Relaxed crystal structures

WNi3P12 (R-3), relaxed in r2SCAN:
{"group": "R-3", "cell": {"a": 11.292, "c": 6.777}, "sites": [["W", "3b", 0, 0, 0.5], ["Ni", "9d", 0.5, 0, 0.5], ["P", "18f", 0.1689, 0.9752, 0.3255], ["P", "18f", 0.0678, 0.7852, 0.1393]]}

Ni4Ge3P9 (R-3), relaxed in r2SCAN:
{"group": "R-3", "cell": {"a": 11.163, "c": 13.709}, "sites": [["Ni", "6c", 0, 0, 0.2495], ["Ni", "18f", 0.6753, 0.8363, 0.0786], ["P", "18f", 0.8323, 0.02, 0.1653], ["P", "18f", 0.9299, 0.2112, 0.0709], ["P", "18f", 0.8326, 0.0118, 0.6641], ["Ge", "18f", 0.932, 0.2136, 0.5675]]}

Ni3SiP12 (R-3), relaxed in r2SCAN:
{"group": "R-3", "cell": {"a": 11.14, "c": 6.854}, "sites": [["Si", "3b", 0, 0, 0.5], ["Ni", "9d", 0.5, 0, 0.5], ["P", "18f", 0.1716, 0.9752, 0.3243], ["P", "18f", 0.0721, 0.7876, 0.1417]]}
